Relaxed surfaces of LaSe5TlSnPb2 (R3m)

Miller indices refer to the conventional cell with roughly a = 4.3 Å, c = 55.7 Å. A slab's termination, or an adsorbate's site, needn't be the most stable one. Unless it was free, the lattice is the bulk crystal's, which may come from another functional.

A (0001) slab (2 La, 4 Pb, 10 Se, 2 Sn and 2 Tl atoms), relaxed in r2SCAN with the first 10 atoms held:
20
Lattice="4.361 0 0 0 7.5535 0 0 0 34.2565" pbc="T T F"
Se 0 0 13.346
Se 2.181 3.777 13.346
Pb 0 2.518 14.895
Pb 2.181 6.295 14.895
Se 2.181 1.259 17.029
Se 0 5.036 17.029
Pb 0 0 18.583
Pb 2.181 3.777 18.583
Se 0 2.518 20.78
Se 2.181 6.295 20.78
Tl 0 0.012 8.074
Se 0 2.499 9.871
Se 2.181 6.306 9.856
Sn 2.181 1.298 11.312
Sn 0 4.965 11.265
La 2.181 1.248 22.43
La 0 5.055 22.472
Se 0 0.027 24.066
Se 2.181 3.738 24.139
Tl 0 2.41 25.917

A (11-20) slab (5 La, 10 Pb, 25 Se, 5 Sn and 5 Tl atoms), relaxed in r2SCAN:
50
Lattice="7.5535 0 0 2.5178 18.6165 0 0 0 24.3621" pbc="T T F"
La 0.107 0.048 7.934
Se 2.5 1.589 7.857
Tl 4.878 3.971 7.887
Pb 7.358 11.021 7.943
Se 2.699 13.213 7.924
Se 7.879 16.921 7.902
Se 7.444 6.005 8.023
Sn 2.108 7.407 8.028
Se 5.127 9.51 7.957
Pb 4.937 14.731 7.971
Se 3.666 6.015 9.886
Sn 6.123 7.623 9.896
Se 8.776 9.412 9.899
Pb 3.729 11.149 9.917
Se 6.376 13.109 9.874
Pb 8.902 14.862 9.86
Se 3.871 16.856 9.93
La 6.41 18.602 9.888
Se 6.387 1.667 9.959
Tl 1.222 3.903 9.997
La 0.089 0.056 12.181
Se 2.638 1.512 12.181
Tl 4.974 4.08 12.181
Se 7.59 6.047 12.181
Sn 2.287 7.394 12.181
Se 5.157 9.623 12.181
Pb 7.496 10.996 12.181
Se 2.72 13.212 12.181
Pb 5.091 14.58 12.181
Se 7.705 17.001 12.181
Se 6.387 1.667 14.403
Tl 1.222 3.903 14.365
Pb 3.729 11.149 14.445
Se 3.871 16.856 14.432
Se 3.666 6.015 14.476
Sn 6.123 7.623 14.466
Se 8.776 9.412 14.463
Se 6.376 13.109 14.488
Pb 8.902 14.862 14.502
La 6.41 18.602 14.474
Se 7.444 6.005 16.339
Sn 2.108 7.407 16.334
La 0.107 0.048 16.428
Se 5.127 9.51 16.405
Pb 7.358 11.021 16.419
Se 2.699 13.213 16.438
Pb 4.937 14.731 16.391
Se 2.5 1.589 16.505
Tl 4.878 3.971 16.475
Se 7.879 16.921 16.46

A (0001) slab (1 La, 2 Pb, 5 Se, 1 Sn and 1 Tl atoms), relaxed in r2SCAN with the first 4 atoms held:
10
Lattice="4.361 0 0 -2.1805 3.7768 0 0 0 31.9194" pbc="T T F"
Se 0 0 13.346
Pb 0 2.518 14.895
Se 2.181 1.259 17.029
Pb 0 0 18.583
Tl 0 0 8.206
Se 0 2.518 9.944
Sn 2.181 1.259 11.601
Se 0 2.518 20.437
La 2.181 1.259 22.392
Se 0 0 23.773

A (1 0 -1 10) slab (4 La, 8 Pb, 20 Se, 4 Sn and 4 Tl atoms), relaxed in r2SCAN with the first 20 atoms held:
40
Lattice="4.361 0 0 0 22.4736 0 0 0 25.4119" pbc="T T F"
Se 2.181 7.119 10.949
Tl 0 4.694 11.068
Se 2.181 11.388 11.101
Se 2.181 15.849 11.124
Se 2.181 20.367 11.108
La 0 0.016 11.193
Sn 0 9.034 11.173
Se 2.181 2.053 11.335
Pb 0 13.376 11.277
Pb 0 17.842 11.296
Se 0 9.235 14.077
Se 0 0.009 14.237
Tl 2.181 6.81 14.197
Se 0 13.503 14.23
La 2.181 2.132 14.321
Sn 2.181 11.15 14.302
Se 0 17.965 14.252
Pb 2.181 15.491 14.405
Pb 2.181 19.957 14.425
Se 0 4.169 14.463
Tl 2.181 2.722 7.96
Se 0 4.96 8.07
Sn 2.181 6.868 8.18
Pb 2.181 11.119 8.235
Pb 2.181 15.552 8.248
Se 0 18.213 8.224
La 2.181 20.21 8.212
Se 0 9.212 8.253
Se 0 13.668 8.32
Se 0 22.254 8.254
Se 2.181 11.409 17.112
Sn 0 13.192 17.062
Tl 0 8.815 17.236
Pb 0 17.651 17.192
Pb 0 22.202 17.215
Se 2.181 2.209 17.338
La 0 4.381 17.338
Se 2.181 15.764 17.263
Se 2.181 20.239 17.27
Se 2.181 6.299 17.527

A (10-17) slab (4 La, 8 Pb, 20 Se, 4 Sn and 4 Tl atoms), relaxed in r2SCAN with the first 15 atoms held:
40
Lattice="4.361 0 0 -2.1805 20.597 0 0 0 29.1566" pbc="T T F"
Se 2.181 8.039 12.283
Pb 0 9.978 12.758
Se 2.181 12.446 12.983
Pb 0 14.389 13.456
Se 2.181 16.913 13.654
La 0 18.999 14.059
Se 0 0.393 14.509
Tl 2.181 3.044 14.647
Se 0 5.459 14.897
Sn 2.181 7.318 15.41
Se 0 9.655 15.697
Pb 2.181 11.594 16.172
Se 0 14.061 16.396
Pb 2.181 16.005 16.869
Se 0 18.529 17.067
Tl 2.181 0.246 7.888
Se 0 2.227 8.258
Sn 2.181 4.201 8.719
Se 0 6.376 9.011
Pb 2.181 8.308 9.42
Se 0 10.724 9.841
Pb 2.181 12.61 10.102
Se 0 15.231 10.433
La 2.181 17.184 10.758
Se 0 19.239 11.044
Tl 0 1.468 11.241
Se 2.181 3.87 11.449
Sn 0 5.772 11.911
La 0 0.118 17.494
Se 2.181 2.083 17.908
Se 2.181 7.171 18.208
Tl 0 4.636 18.386
Sn 0 8.94 18.466
Se 2.181 11.425 19.018
Pb 0 13.32 19.264
Se 2.181 15.806 19.695
Pb 0 17.806 19.945
Se 2.181 20.139 20.414
La 2.181 1.757 20.86
Se 0 3.507 21.333
